Relaxed structures: Fm-3m Al(110) on Pnma Sb2Se3(100)

8 cells of Al(110) on 2 of Sb2Se3(100), with [001] along [010]; the film is strained by +3.4% and +0.4% in the plane and −1.0% along its normal. The learned potential PET-MAD placed the film on the substrate, for up to three pairs of terminations. DFT then relaxed up to 6 Å on each side of the interface, with the rest of the substrate held and the rest of the film rigid, and the same atoms of each slab alone.

The interface (Al72Sb32Se48), relaxed in r2SCAN+rVV10:
152
Lattice="7.983 0 0 0 11.6356 0 0 0 50.4" pbc="T T F"
Se 0.994 2.22 7.196
Se 4.985 2.22 7.196
Se 2.988 5.281 8.014
Se 6.979 5.281 8.014
Sb 2.986 0.526 8.069
Sb 6.977 0.526 8.069
Se 0.997 10.084 9.193
Se 4.989 10.084 9.193
Sb 0.992 4.043 9.258
Sb 4.984 4.043 9.258
Sb 2.988 7.879 10.175
Sb 6.979 7.879 10.175
Se 2.992 1.492 10.447
Se 6.983 1.492 10.447
Se 0.994 6.416 11.278
Se 4.985 6.416 11.278
Sb 0.993 11.212 11.521
Sb 4.984 11.212 11.521
Se 2.994 9.385 12.346
Se 6.985 9.385 12.346
Se 0.998 3.567 13.301
Se 4.989 3.567 13.301
Sb 2.994 5.378 14.08
Sb 6.985 5.378 14.08
Se 2.994 0.633 14.292
Se 6.985 0.633 14.292
Se 0.998 7.304 15.181
Se 4.989 7.304 15.181
Sb 0.998 1.996 15.462
Sb 4.989 1.996 15.462
Sb 2.994 9.64 16.181
Sb 6.985 9.64 16.181
Se 2.994 4.331 16.462
Se 6.985 4.331 16.462
Se 0.998 11.002 17.351
Se 4.989 11.002 17.351
Sb 0.998 6.258 17.563
Sb 4.989 6.258 17.563
Se 2.994 8.068 18.343
Se 6.985 8.068 18.343
Se 0.998 2.251 19.297
Se 4.989 2.251 19.297
Sb 2.994 0.44 20.076
Sb 6.985 0.44 20.076
Se 2.994 5.184 20.288
Se 6.985 5.184 20.288
Se 0.998 10.149 21.178
Se 4.989 10.149 21.178
Sb 0.998 3.822 21.459
Sb 4.989 3.822 21.459
Sb 2.994 7.814 22.178
Sb 6.985 7.814 22.178
Se 2.994 1.487 22.458
Se 6.985 1.487 22.458
Se 0.998 6.451 23.348
Se 4.989 6.451 23.348
Sb 0.998 11.196 23.56
Sb 4.989 11.196 23.56
Se 2.994 9.385 24.339
Se 6.985 9.385 24.339
Se 4.967 3.502 25.331
Se 0.979 3.623 25.264
Sb 3 5.506 26.048
Sb 6.937 5.503 26.05
Se 2.921 0.805 26.234
Se 7.016 0.817 26.225
Se 0.98 7.146 27.105
Se 4.973 7.236 27.108
Sb 0.998 2.301 27.475
Sb 4.992 2.184 27.562
Sb 2.332 10.259 27.583
Sb 7.552 10.276 27.594
Se 2.999 4.271 28.438
Se 6.939 4.27 28.44
Sb 1.036 6.148 29.6
Sb 5.02 6.231 29.558
Se 2.953 8.098 29.975
Se 7.006 8.094 29.977
Se 6.903 0.605 30.349
Se 2.892 0.612 30.36
Al 2.879 2.181 32.194
Al 6.856 2.176 32.188
Al 2.861 4.962 32.245
Al 6.855 4.961 32.246
Al 2.882 10.788 32.265
Al 6.864 10.788 32.262
Al 2.871 7.915 32.361
Al 6.881 7.914 32.36
Al 0.873 3.519 33.536
Al 4.867 3.529 33.543
Al 0.884 9.403 33.547
Al 4.877 9.391 33.54
Al 0.878 0.666 33.622
Al 4.875 0.671 33.618
Al 0.877 6.427 33.565
Al 4.869 6.437 33.551
Al 2.875 2.112 35.045
Al 6.862 2.112 35.047
Al 2.874 4.975 35.019
Al 6.861 4.974 35.02
Al 2.875 7.908 35.085
Al 6.865 7.908 35.085
Al 2.88 10.845 35.054
Al 6.863 10.845 35.056
Al 0.879 0.651 36.443
Al 4.87 0.651 36.441
Al 0.877 3.56 36.442
Al 4.868 3.567 36.443
Al 0.876 6.44 36.423
Al 4.868 6.439 36.429
Al 0.878 9.379 36.445
Al 4.869 9.379 36.447
Al 2.872 2.107 37.903
Al 6.864 2.107 37.903
Al 2.872 5.016 37.903
Al 6.864 5.016 37.903
Al 2.872 7.925 37.903
Al 6.864 7.925 37.903
Al 2.872 10.834 37.903
Al 6.864 10.834 37.903
Al 0.874 0.649 39.318
Al 4.866 0.649 39.318
Al 0.874 3.558 39.318
Al 4.866 3.558 39.318
Al 0.874 6.467 39.318
Al 4.866 6.467 39.318
Al 0.874 9.376 39.318
Al 4.866 9.376 39.318
Al 2.871 2.102 40.669
Al 6.863 2.102 40.669
Al 2.871 5.011 40.669
Al 6.863 5.011 40.669
Al 2.871 7.92 40.669
Al 6.863 7.92 40.669
Al 2.871 10.829 40.669
Al 6.863 10.829 40.669
Al 0.875 0.644 42.135
Al 4.866 0.644 42.135
Al 0.875 3.553 42.135
Al 4.866 3.553 42.135
Al 0.875 6.461 42.135
Al 4.866 6.461 42.135
Al 0.875 9.37 42.135
Al 4.866 9.37 42.135
Al 2.871 2.096 43.411
Al 6.862 2.096 43.411
Al 2.871 5.005 43.411
Al 6.862 5.005 43.411
Al 2.871 7.914 43.411
Al 6.862 7.914 43.411
Al 2.871 10.823 43.411
Al 6.862 10.823 43.411

The strained slab of Fm-3m Al(110) alone (Al72), relaxed in r2SCAN+rVV10:
72
Lattice="7.983 0 0 0 11.6356 0 0 0 25.6" pbc="T T F"
Al 2.879 2.072 7.152
Al 6.87 2.072 7.152
Al 2.879 4.981 7.152
Al 6.87 4.981 7.152
Al 2.879 7.89 7.152
Al 6.87 7.89 7.152
Al 2.879 10.799 7.152
Al 6.87 10.799 7.152
Al 0.883 0.618 8.429
Al 4.875 0.618 8.429
Al 0.883 3.527 8.429
Al 4.875 3.527 8.429
Al 0.883 6.436 8.429
Al 4.875 6.436 8.429
Al 0.883 9.345 8.429
Al 4.875 9.345 8.429
Al 2.879 2.074 9.917
Al 6.871 2.074 9.917
Al 2.879 4.982 9.917
Al 6.871 4.982 9.917
Al 2.879 7.891 9.917
Al 6.871 7.891 9.917
Al 2.879 10.8 9.917
Al 6.871 10.8 9.917
Al 0.884 0.62 11.312
Al 4.875 0.62 11.312
Al 0.884 3.529 11.312
Al 4.875 3.529 11.312
Al 0.884 6.438 11.312
Al 4.875 6.438 11.312
Al 0.884 9.347 11.312
Al 4.875 9.347 11.312
Al 2.88 2.077 12.795
Al 6.871 2.077 12.795
Al 2.88 4.986 12.795
Al 6.871 4.986 12.795
Al 2.88 7.894 12.795
Al 6.871 7.894 12.795
Al 2.88 10.803 12.795
Al 6.871 10.803 12.795
Al 0.882 0.619 14.21
Al 4.873 0.619 14.21
Al 0.882 3.528 14.21
Al 4.873 3.528 14.21
Al 0.882 6.437 14.21
Al 4.873 6.437 14.21
Al 0.882 9.345 14.21
Al 4.873 9.345 14.21
Al 2.879 2.072 15.562
Al 6.87 2.072 15.562
Al 2.879 4.981 15.562
Al 6.87 4.981 15.562
Al 2.879 7.889 15.562
Al 6.87 7.889 15.562
Al 2.879 10.798 15.562
Al 6.87 10.798 15.562
Al 0.882 0.613 17.027
Al 4.874 0.613 17.027
Al 0.882 3.522 17.027
Al 4.874 3.522 17.027
Al 0.882 6.431 17.027
Al 4.874 6.431 17.027
Al 0.882 9.34 17.027
Al 4.874 9.34 17.027
Al 2.878 2.066 18.304
Al 6.87 2.066 18.304
Al 2.878 4.974 18.304
Al 6.87 4.974 18.304
Al 2.878 7.883 18.304
Al 6.87 7.883 18.304
Al 2.878 10.792 18.304
Al 6.87 10.792 18.304
